Relaxed structures from a DFT study of N on O's site in amorphous In-Ga-Zn oxide (In:Ga:Zn = 3:2:1)

They can include metastable forms and reference structures, such as a clean host or a free molecule. Learned potentials proposed many of the starting structures, and made any amorphous part.

A periodic cell (Ga24In36NO101Zn12, charge -1), relaxed in HSE06:
174
Lattice="13.0278 0 0 0 13.0278 0 0 0 13.0278" pbc="T T T"
Ga 2.753 5.62 0.117
O 7.635 5.744 0.118
In 6.133 11.096 0.204
In 3.628 0.848 0.32
O 8.936 0.96 0.34
O 7.025 2.793 0.318
O 8.62 10.185 0.253
O 4.432 6.113 0.727
O 9.746 7.891 0.68
O 3.912 3.02 0.814
Ga 10.419 9.741 0.834
In 12.791 5.161 0.888
O 11.078 11.47 0.975
O 5.746 12.931 1.127
Ga 2.796 10.641 1.152
In 10.494 2.335 1.345
In 7.675 8.407 1.301
O 1.11 9.947 1.306
O 1.775 4.834 1.394
Zn 7.559 4.391 1.552
O 0.524 12.704 1.724
In 7.458 1.179 1.845
O 11.688 3.87 1.922
O 3.514 8.685 1.862
O 6.413 10.079 1.972
Ga 2.67 3.32 2.138
O 9.272 5.547 2.235
O 3.179 0.786 2.342
O 1.077 2.461 2.373
O 8.707 2.85 2.414
O 12.344 6.597 2.405
In 12.661 10.952 2.422
Ga 4.922 6.095 2.529
O 11.159 9.425 2.627
O 3.835 11.131 2.601
In 10.382 7.296 2.669
O 6.081 4.728 2.779
Ga 4.935 9.426 2.84
Ga 1.425 0.751 2.864
O 5.903 7.639 2.96
O 11.288 1.423 3.054
O 8.564 12.831 3.127
O 8.585 8.368 3.198
In 4.875 12.916 3.182
O 6.172 1.506 3.497
Zn 2.709 7.854 3.484
In 12.527 3.046 3.64
O 3.531 6.128 3.7
O 3.51 3.272 3.765
Ga 10.206 0.218 3.873
In 9.119 4.311 3.917
O 11.373 11.801 4.125
O 1.026 10.903 4.221
In 5.578 3.374 4.329
Zn 7.713 11.543 4.267
In 12.771 6.384 4.425
Zn 2.93 11.052 4.437
O 0.717 4.529 4.481
In 7.256 7.529 4.538
O 1.16 7.876 4.547
O 4.04 9.256 4.475
O 0.749 0.883 4.592
O 11.043 4.222 4.685
O 5.889 11.738 4.692
O 10.977 7.639 4.814
In 10.681 9.757 4.771
O 3.595 12.871 5.014
N 7.555 3.579 5.148
In 2.676 4.701 5.052
Zn 7.871 1.632 5.151
O 8.611 6.157 5.305
O 9.671 0.983 5.443
O 8.955 10.672 5.408
In 12.905 12.122 5.515
In 1.096 9.247 6.011
In 2.187 1.104 6.086
O 6.812 8.892 6.079
O 4.431 3.96 6.172
O 12.271 10.217 6.209
Ga 5.197 12.848 6.171
O 6.507 1.035 6.386
Ga 7.563 4.948 6.426
O 6.208 6.268 6.414
In 4.794 9.589 6.352
Ga 11.459 4.363 6.46
O 2.467 6.032 6.644
O 12.401 5.981 6.568
O 2.764 10.32 6.63
In 10.067 6.958 6.676
O 12.075 2.747 7.005
Zn 10.575 1.422 7.064
O 1.849 2.874 7.138
Zn 4.379 5.912 7.095
O 1.008 12.712 7.158
O 9.966 4.941 7.34
O 10.136 8.939 7.317
In 8.403 10.148 7.336
O 3.829 0.753 7.398
O 5.137 11.379 7.391
Ga 6.675 7.724 7.641
Ga 0.966 6.317 7.663
O 4.751 7.926 7.787
O 0.551 8.19 7.765
Zn 7.171 2.005 7.881
In 3.838 2.971 7.939
Zn 11.84 9.435 8.04
O 7.436 4.131 8.072
O 8.346 7.017 8.054
In 3.097 11.844 8.101
O 11.211 12.997 8.228
O 9.053 1.824 8.29
Ga 0.338 3.079 8.295
O 7.955 11.823 8.531
O 7.002 9.289 8.693
O 0.627 4.874 8.868
O 4.353 4.945 8.899
O 5.623 2.317 9.053
In 9.311 3.866 9.125
In 0.004 12.715 9.145
O 2.411 7.115 9.335
Ga 3.943 8.236 9.418
O 12.392 10.591 9.424
In 6.075 11.073 9.374
In 9.461 12.976 9.359
O 11.277 3.703 9.629
O 3.966 10.015 9.608
O 0.232 1.874 9.748
O 1.9 12.143 9.7
O 3.089 2.3 9.803
In 6.264 4.316 9.786
Zn 0.897 8.33 9.803
Ga 8.559 7.073 9.886
O 4.598 12.455 10.049
Ga 4.565 1.239 10.143
O 12.243 7.435 10.069
Ga 3.388 5.772 10.238
O 6.906 6.367 10.263
In 12.119 5.426 10.45
O 7.907 3.25 10.604
O 9.735 5.808 10.553
O 9.197 8.56 10.779
O 4.419 7.225 10.939
O 9.765 11.499 10.94
O 9.87 1.228 10.984
In 1.665 2.919 11.139
In 2.963 11.114 11.134
O 1.311 9.633 11.249
Ga 12.652 10.507 11.222
In 11.578 2.472 11.258
O 6.86 10.879 11.323
Ga 8.575 10.173 11.408
O 2.622 4.772 11.514
Zn 10.956 7.905 11.476
O 12.69 12.305 11.581
O 5.392 4.675 11.657
O 13 3.979 11.845
O 4.946 1.574 11.894
Ga 6.296 6.345 12.021
Ga 8.525 2.376 12.077
O 11.622 6.187 12.505
O 11.859 9.343 12.465
In 10.436 12.714 12.505
O 1.74 1.509 12.594
O 9.96 3.499 12.605
Ga 5.347 3.202 12.724
O 2.095 7.298 12.755
O 6.248 8.037 12.84
O 4.156 10.217 12.756
In 9.642 5.617 12.854
In 4.114 8.122 12.925
O 2.498 12.099 12.947
Ga 0.477 0.242 12.987
O 11.852 1.279 12.984
Zn 0.75 8.619 13.008
